Relaxed structures: I41/amd YPO4(100) on C2/c Y2GeO5(20-1)

3 cells of YPO4(100) on 2 of Y2GeO5(20-1), with [010] along [010]; the film is strained by +0.1% and −0.8% in the plane and +0.3% along its normal. The learned potential PET-MAD placed the film on the substrate, for up to three pairs of terminations. DFT then relaxed up to 6 Å on each side of the interface, with the rest of the substrate held and the rest of the film rigid, and the same atoms of each slab alone.

The interface (20 Ge, 244 O, 36 P and 76 Y atoms), relaxed in r2SCAN+rVV10:
376
Lattice="6.8037 0 0 0 18.0887 0 0 0 51.2" pbc="T T F"
O 0.301 5.425 6.551
O 3.703 14.469 6.551
O 6.477 1.491 7.274
O 3.075 10.535 7.274
Y 1.761 0.901 7.645
O 6.332 7.994 7.642
Y 5.163 9.945 7.645
O 2.93 17.039 7.642
O 1.775 3.167 7.687
Ge 0.658 6.602 7.742
O 5.177 12.211 7.687
Ge 4.06 15.646 7.742
Y 6.46 3.691 7.801
Y 3.058 12.735 7.801
O 4.326 4.53 8.104
O 0.924 13.574 8.104
O 2.235 7.182 8.317
O 5.637 16.227 8.317
O 3.589 1.698 8.685
Ge 3.144 3.412 8.742
O 0.187 10.742 8.685
Ge 6.546 12.457 8.742
Y 4.579 6.673 8.797
Y 1.177 15.717 8.797
Y 5.419 0.47 8.863
Y 2.018 9.514 8.863
O 6.78 5.779 9.205
O 3.378 14.824 9.205
O 4.217 8.91 9.258
O 0.815 17.954 9.258
O 5.957 2.582 9.772
O 2.555 11.627 9.772
O 2.55 3.971 10.282
O 5.952 13.016 10.282
O 4.052 6.583 10.841
O 0.65 15.627 10.841
Y 1.677 5.991 11.003
Y 5.079 15.036 11.003
O 2.001 8.642 11.137
O 5.403 17.686 11.137
Ge 6.177 2.994 11.433
Ge 2.775 12.038 11.433
Y 4.265 8.83 11.47
Y 0.863 17.874 11.47
O 2.874 0.806 11.637
O 6.276 9.851 11.637
O 0.079 4.545 11.81
O 3.481 13.589 11.81
O 0.49 1.869 12.147
O 0.011 7.137 12.089
O 3.892 10.913 12.147
O 3.413 16.181 12.089
Y 2.511 2.922 12.306
Ge 0.647 8.757 12.297
Y 5.913 11.966 12.306
Ge 4.049 17.801 12.297
O 4.769 3.102 12.503
O 1.368 12.147 12.503
Y 5.051 5.701 12.626
Y 1.649 14.745 12.626
O 2.731 5.162 12.845
O 6.133 14.207 12.845
O 4.457 7.795 13.429
O 1.055 16.839 13.429
O 4.457 0.207 13.908
O 1.055 9.251 13.908
O 2.731 2.84 14.492
O 6.133 11.884 14.492
Y 5.051 2.301 14.711
Y 1.649 11.345 14.711
O 4.769 4.9 14.834
O 1.368 13.944 14.834
Y 2.511 5.08 15.031
Ge 4.049 8.29 15.04
Y 5.913 14.124 15.031
Ge 0.647 17.334 15.04
O 0.011 0.865 15.248
O 0.49 6.133 15.19
O 3.413 9.909 15.248
O 3.892 15.177 15.19
O 6.792 3.41 15.722
O 3.39 12.454 15.722
O 2.912 7.186 15.779
O 6.314 16.23 15.779
Ge 6.157 5.029 15.93
Y 0.891 8.239 15.939
Ge 2.755 14.074 15.93
Y 4.293 17.283 15.939
O 5.436 8.419 16.136
O 2.034 17.464 16.136
Y 1.752 1.973 16.258
Y 5.154 11.018 16.258
O 4.072 1.435 16.477
O 0.671 10.479 16.477
O 2.347 4.068 17.062
O 5.749 13.112 17.062
O 5.749 5.524 17.54
O 2.347 14.568 17.54
O 0.671 8.157 18.125
O 4.072 17.201 18.125
Y 5.154 7.618 18.344
Y 1.752 16.663 18.344
O 2.034 1.172 18.466
O 5.436 10.217 18.466
Y 4.293 1.353 18.663
Ge 2.755 4.562 18.673
Y 0.891 10.397 18.663
Ge 6.157 13.607 18.673
O 6.314 2.406 18.823
O 2.912 11.45 18.823
O 3.457 6.141 18.925
O 0.01 15.218 18.866
O 6.682 17.822 19.116
O 3.429 8.734 19.35
O 0.518 12.516 19.39
Ge 0.615 1.269 19.502
O 3.732 3.381 19.522
O 1.287 4.768 19.615
Ge 4.054 10.356 19.576
Y 2.541 13.54 19.564
Y 5.764 4.566 19.762
O 4.812 13.706 19.805
Y 5.095 16.347 19.831
Y 1.646 7.295 19.856
O 2.82 15.735 20.079
O 6.178 6.741 20.204
O 1.14 9.462 20.684
O 4.177 0.196 20.751
O 1.095 1.684 21.104
O 4.425 10.871 21.201
Y 1.843 3.798 21.532
O 6.505 4.111 21.791
O 3.96 4.941 21.807
O 2.97 13.497 21.79
O 0.701 17.021 21.752
O 1.572 6.366 22.017
Y 5.089 12.956 22.05
O 4.995 15.494 22.13
Ge 0.628 10.034 22.247
Y 2.664 15.773 22.199
Ge 3.997 0.828 22.371
O 4.059 7.613 22.44
Y 6.197 6.642 22.489
O 0.062 11.714 22.453
O 3.055 2.306 22.598
O 0.728 14.506 22.601
Ge 3.145 6.204 22.769
O 6.212 8.934 22.762
Ge 6.554 15.948 22.802
O 5.552 1.362 22.927
Y 0.863 0.758 23.118
Y 4.138 9.706 23.17
O 1.998 10.309 23.303
Y 5.01 3.575 23.44
Y 1.884 12.665 23.431
O 3.07 17.77 23.395
O 4.069 11.888 23.928
O 3.14 5.315 24.249
O 6.161 5.274 24.222
O 6.704 17.023 24.163
O 3.296 14.371 24.767
O 0.104 2.469 24.93
O 3.68 2.207 25.12
O 3.685 8.251 25.052
O 6.793 14.448 25.077
O 0.244 8.498 25.2
O 1.441 12.558 25.886
O 1.342 0.589 25.98
P 3.458 15.177 26.065
O 4.677 16.122 26.057
Y 3.564 0.109 26.158
P 0.144 1.557 26.187
Y 0.213 4.624 26.163
Y 3.771 12.125 26.159
P 0.233 13.523 26.239
O 2.303 16.187 26.208
O 5.767 0.575 26.293
Y 3.655 6.089 26.255
O 1.444 6.587 26.344
P 3.685 9.111 26.313
O 2.534 10.139 26.305
O 4.91 10.057 26.269
Y 0.089 16.539 26.275
P 3.591 3.068 26.384
O 4.81 4.014 26.386
P 0.262 7.569 26.395
Y 0.326 10.449 26.358
O 5.925 12.484 26.422
O 2.391 4.002 26.451
O 5.838 6.672 26.558
O 3.572 14.168 27.237
O 0.242 2.478 27.395
O 3.576 2.023 27.519
O 3.639 8.159 27.498
O 0.409 14.417 27.472
O 0.376 8.551 27.597
O 0.295 5.082 28.501
O 3.681 5.523 28.507
O 0.39 11.141 28.5
O 3.704 11.568 28.485
O 0.292 17.143 28.489
O 3.688 17.566 28.463
O 4.909 15.645 29.644
P 0.298 0.015 29.696
O 1.495 0.978 29.68
O 5.901 0.973 29.702
Y 3.699 1.53 29.717
Y 0.299 3.047 29.665
O 2.5 3.581 29.716
O 4.894 3.581 29.677
P 3.695 4.552 29.694
P 0.308 6.041 29.698
O 1.511 7.005 29.718
O 5.916 7.013 29.724
Y 3.716 7.556 29.707
O 2.525 9.622 29.702
O 4.926 9.639 29.665
P 3.717 10.592 29.683
P 0.334 12.082 29.711
O 5.927 13.036 29.69
O 1.526 13.056 29.748
Y 3.717 13.595 29.669
Y 0.324 15.091 29.714
O 2.518 15.637 29.683
P 3.707 16.62 29.672
Y 0.324 9.058 29.754
O 0.318 5.088 30.907
O 3.71 5.497 30.906
O 0.318 11.118 30.907
O 3.71 11.526 30.906
O 0.318 17.148 30.907
O 3.71 17.556 30.906
O 3.721 2.072 31.937
O 0.306 2.482 31.936
O 3.721 8.102 31.937
O 0.306 8.511 31.936
O 3.721 14.132 31.937
O 0.306 14.541 31.936
Y 3.715 0.014 33.142
O 1.515 0.569 33.141
O 5.921 0.563 33.142
P 0.314 1.529 33.141
P 3.714 3.026 33.141
O 2.514 3.986 33.141
O 4.911 3.991 33.141
Y 0.312 4.54 33.141
Y 3.715 6.043 33.142
O 1.515 6.599 33.141
O 5.921 6.593 33.142
P 0.314 7.558 33.141
P 3.714 9.056 33.141
O 2.514 10.016 33.141
O 4.911 10.02 33.141
Y 0.312 10.57 33.141
Y 3.715 12.073 33.142
O 1.515 12.628 33.141
O 5.921 12.623 33.142
P 0.314 13.588 33.141
P 3.714 15.086 33.141
O 2.514 16.046 33.141
O 4.911 16.05 33.141
Y 0.312 16.6 33.141
O 3.72 2.074 34.346
O 0.308 2.482 34.346
O 3.72 8.103 34.346
O 0.308 8.512 34.346
O 3.72 14.133 34.346
O 0.308 14.541 34.346
O 0.319 5.087 35.377
O 3.708 5.496 35.376
O 0.319 11.117 35.377
O 3.708 11.526 35.376
O 0.319 17.146 35.377
O 3.708 17.555 35.376
P 0.312 0.012 36.581
O 1.509 0.976 36.581
O 5.915 0.972 36.581
Y 3.714 1.526 36.581
Y 0.313 3.029 36.581
O 2.519 3.578 36.582
O 4.916 3.584 36.581
P 3.716 4.543 36.581
P 0.312 6.041 36.581
O 1.509 7.006 36.581
O 5.915 7.001 36.581
Y 3.714 7.555 36.581
Y 0.313 9.058 36.581
O 2.519 9.608 36.582
O 4.916 9.614 36.581
P 3.716 10.573 36.581
P 0.312 12.071 36.581
O 1.509 13.035 36.581
O 5.915 13.031 36.581
Y 3.714 13.585 36.581
Y 0.313 15.088 36.581
O 2.519 15.637 36.582
O 4.916 15.643 36.581
P 3.716 16.603 36.581
O 0.318 5.088 37.786
O 3.71 5.497 37.786
O 0.318 11.118 37.786
O 3.71 11.526 37.786
O 0.318 17.148 37.786
O 3.71 17.556 37.786
O 3.721 2.072 38.816
O 0.306 2.482 38.816
O 3.721 8.102 38.816
O 0.306 8.511 38.816
O 3.721 14.132 38.816
O 0.306 14.541 38.816
O 1.513 0.579 40.021
O 5.915 0.576 40.025
P 0.312 1.537 40.026
P 3.715 3.018 40.026
O 2.513 3.976 40.021
O 4.915 3.979 40.024
Y 0.312 4.558 40.03
Y 3.713 6.026 40.029
O 1.513 6.608 40.021
O 5.915 6.606 40.025
P 0.312 7.567 40.026
P 3.715 9.047 40.026
O 2.513 10.005 40.021
O 4.915 10.009 40.024
Y 0.312 10.588 40.03
Y 3.713 12.056 40.029
O 1.513 12.638 40.021
O 5.915 12.635 40.025
P 0.312 13.597 40.026
P 3.715 15.077 40.026
O 2.513 16.035 40.021
O 4.915 16.038 40.024
Y 0.312 16.617 40.03
Y 3.713 18.085 40.029
O 3.714 2.055 41.228
O 0.314 2.501 41.228
O 3.714 8.084 41.228
O 0.314 8.531 41.228
O 3.714 14.114 41.228
O 0.314 14.56 41.228
O 0.317 5.171 42.245
O 3.712 5.411 42.244
O 0.317 11.2 42.245
O 3.712 11.44 42.244
O 0.317 17.23 42.245
O 3.712 17.47 42.244
Y 3.716 1.431 43.411
Y 0.314 3.12 43.413
Y 3.716 7.461 43.411
Y 0.314 9.149 43.413
Y 3.716 13.49 43.411
Y 0.314 15.179 43.413
P 0.314 0.029 43.534
O 1.496 1.038 43.547
O 5.936 1.038 43.545
O 2.534 3.514 43.548
O 4.898 3.516 43.544
P 3.716 4.524 43.534
P 0.314 6.058 43.534
O 1.496 7.068 43.547
O 5.936 7.067 43.545
O 2.534 9.544 43.548
O 4.898 9.546 43.544
P 3.716 10.554 43.534
P 0.314 12.088 43.534
O 1.496 13.097 43.547
O 5.936 13.097 43.545
O 2.534 15.574 43.548
O 4.898 15.575 43.544
P 3.716 16.583 43.534
O 0.313 5.053 44.656
O 3.717 5.53 44.656
O 0.313 11.082 44.656
O 3.717 11.56 44.656
O 0.313 17.112 44.656
O 3.717 17.589 44.656

The strained slab of I41/amd YPO4(100) alone (144 O, 36 P and 36 Y atoms), relaxed in r2SCAN+rVV10:
216
Lattice="6.8037 0 0 0 18.0887 0 0 0 33.6" pbc="T T F"
O 3.715 2.015 7.006
O 0.314 2.497 7.006
O 3.715 8.044 7.006
O 0.314 8.527 7.006
O 3.715 14.074 7.006
O 0.314 14.556 7.006
O 1.495 0.479 8.112
O 5.935 0.479 8.111
P 0.313 1.49 8.128
P 3.715 3.022 8.128
O 2.533 4.033 8.112
O 4.897 4.033 8.111
O 1.495 6.509 8.112
O 5.935 6.508 8.111
P 0.313 7.519 8.128
P 3.715 9.052 8.128
O 2.533 10.063 8.112
O 4.897 10.063 8.111
O 1.495 12.538 8.112
O 5.935 12.538 8.111
P 0.313 13.549 8.128
P 3.715 15.082 8.128
O 2.533 16.092 8.112
O 4.897 16.092 8.111
Y 3.715 0.084 8.246
Y 0.313 4.428 8.246
Y 3.715 6.114 8.246
Y 0.313 10.458 8.246
Y 3.715 12.143 8.246
Y 0.313 16.487 8.246
O 3.716 2.139 9.418
O 0.312 2.374 9.419
O 3.716 8.168 9.418
O 0.312 8.403 9.419
O 3.716 14.198 9.418
O 0.312 14.433 9.419
O 0.313 5.047 10.432
O 3.714 5.495 10.431
O 0.313 11.076 10.432
O 3.714 11.525 10.431
O 0.313 17.106 10.432
O 3.714 17.554 10.431
O 1.515 0.945 11.635
O 5.914 0.942 11.637
Y 3.715 1.523 11.636
Y 0.312 2.99 11.636
O 2.512 3.568 11.635
O 4.917 3.571 11.637
P 3.713 4.53 11.636
P 0.314 6.012 11.636
O 1.515 6.974 11.635
O 5.914 6.971 11.637
Y 3.715 7.553 11.636
Y 0.312 9.019 11.636
O 2.512 9.598 11.635
O 4.917 9.601 11.637
P 3.713 10.56 11.636
P 0.314 12.041 11.636
O 1.515 13.004 11.635
O 5.914 13.001 11.637
Y 3.715 13.582 11.636
Y 0.312 15.049 11.636
O 2.512 15.627 11.635
O 4.917 15.63 11.637
P 3.713 16.59 11.636
P 0.314 18.071 11.636
O 0.317 5.067 12.845
O 3.709 5.476 12.845
O 0.317 11.097 12.845
O 3.709 11.505 12.845
O 0.317 17.126 12.845
O 3.709 17.535 12.845
O 3.72 2.051 13.875
O 0.305 2.46 13.875
O 3.72 8.081 13.875
O 0.305 8.49 13.875
O 3.72 14.11 13.875
O 0.305 14.519 13.875
O 1.514 0.548 15.08
O 5.92 0.542 15.081
P 0.313 1.508 15.08
P 3.713 3.005 15.08
O 2.513 3.965 15.08
O 4.91 3.97 15.08
Y 0.311 4.519 15.08
Y 3.714 6.022 15.08
O 1.514 6.578 15.08
O 5.92 6.572 15.081
P 0.313 7.537 15.08
P 3.713 9.035 15.08
O 2.513 9.995 15.08
O 4.91 9.999 15.08
Y 0.311 10.549 15.08
Y 3.714 12.052 15.08
O 1.514 12.607 15.08
O 5.92 12.601 15.081
P 0.313 13.567 15.08
P 3.713 15.064 15.08
O 2.513 16.024 15.08
O 4.91 16.029 15.08
Y 0.311 16.578 15.08
Y 3.714 18.081 15.08
O 3.719 2.053 16.285
O 0.308 2.461 16.285
O 3.719 8.082 16.285
O 0.308 8.491 16.285
O 3.719 14.112 16.285
O 0.308 14.52 16.285
O 0.318 5.066 17.315
O 3.707 5.475 17.315
O 0.318 11.095 17.315
O 3.707 11.505 17.315
O 0.318 17.125 17.315
O 3.707 17.534 17.315
O 1.508 0.955 18.52
O 5.915 0.951 18.52
Y 3.713 1.504 18.52
Y 0.312 3.008 18.52
O 2.518 3.557 18.521
O 4.915 3.563 18.52
P 3.715 4.522 18.52
P 0.312 6.02 18.52
O 1.508 6.984 18.52
O 5.915 6.98 18.52
Y 3.713 7.534 18.52
Y 0.312 9.037 18.52
O 2.518 9.586 18.521
O 4.915 9.592 18.52
P 3.715 10.552 18.52
P 0.312 12.05 18.52
O 1.508 13.014 18.52
O 5.915 13.01 18.52
Y 3.713 13.564 18.52
Y 0.312 15.067 18.52
O 2.518 15.616 18.521
O 4.915 15.622 18.52
P 3.715 16.581 18.52
P 0.312 18.079 18.52
O 0.317 5.067 19.725
O 3.709 5.476 19.725
O 0.317 11.097 19.725
O 3.709 11.505 19.725
O 0.317 17.126 19.725
O 3.709 17.535 19.725
O 3.72 2.051 20.755
O 0.305 2.46 20.755
O 3.72 8.081 20.755
O 0.305 8.49 20.755
O 3.72 14.11 20.755
O 0.305 14.519 20.755
O 1.512 0.557 21.96
O 5.915 0.555 21.964
P 0.311 1.516 21.965
P 3.714 2.997 21.964
O 2.512 3.955 21.959
O 4.914 3.958 21.963
Y 0.311 4.537 21.969
Y 3.712 6.005 21.968
O 1.512 6.587 21.96
O 5.915 6.585 21.964
P 0.311 7.546 21.965
P 3.714 9.026 21.964
O 2.512 9.984 21.959
O 4.914 9.988 21.963
Y 0.311 10.567 21.969
Y 3.712 12.034 21.968
O 1.512 12.617 21.96
O 5.915 12.614 21.964
P 0.311 13.575 21.965
P 3.714 15.056 21.964
O 2.512 16.014 21.959
O 4.914 16.017 21.963
Y 0.311 16.596 21.969
Y 3.712 18.064 21.968
O 3.713 2.034 23.167
O 0.313 2.48 23.166
O 3.713 8.063 23.167
O 0.313 8.51 23.166
O 3.713 14.093 23.167
O 0.313 14.539 23.166
O 0.316 5.149 24.184
O 3.711 5.389 24.183
O 0.316 11.179 24.184
O 3.711 11.419 24.183
O 0.316 17.209 24.184
O 3.711 17.448 24.183
Y 3.715 1.41 25.35
Y 3.715 7.439 25.35
Y 3.715 13.469 25.35
Y 0.313 3.098 25.352
Y 0.313 9.128 25.352
Y 0.313 15.158 25.352
P 0.313 0.007 25.473
O 1.495 1.017 25.485
O 5.935 1.016 25.484
O 2.534 3.493 25.486
O 4.897 3.495 25.483
P 3.715 4.503 25.473
P 0.313 6.037 25.473
O 1.495 7.046 25.485
O 5.935 7.046 25.484
O 2.534 9.523 25.486
O 4.897 9.524 25.483
P 3.715 10.533 25.473
P 0.313 12.066 25.473
O 1.495 13.076 25.485
O 5.935 13.075 25.484
O 2.534 15.552 25.486
O 4.897 15.554 25.483
P 3.715 16.562 25.473
O 0.312 5.032 26.595
O 3.716 5.509 26.594
O 0.312 11.061 26.595
O 3.716 11.539 26.594
O 0.312 17.091 26.595
O 3.716 17.568 26.594
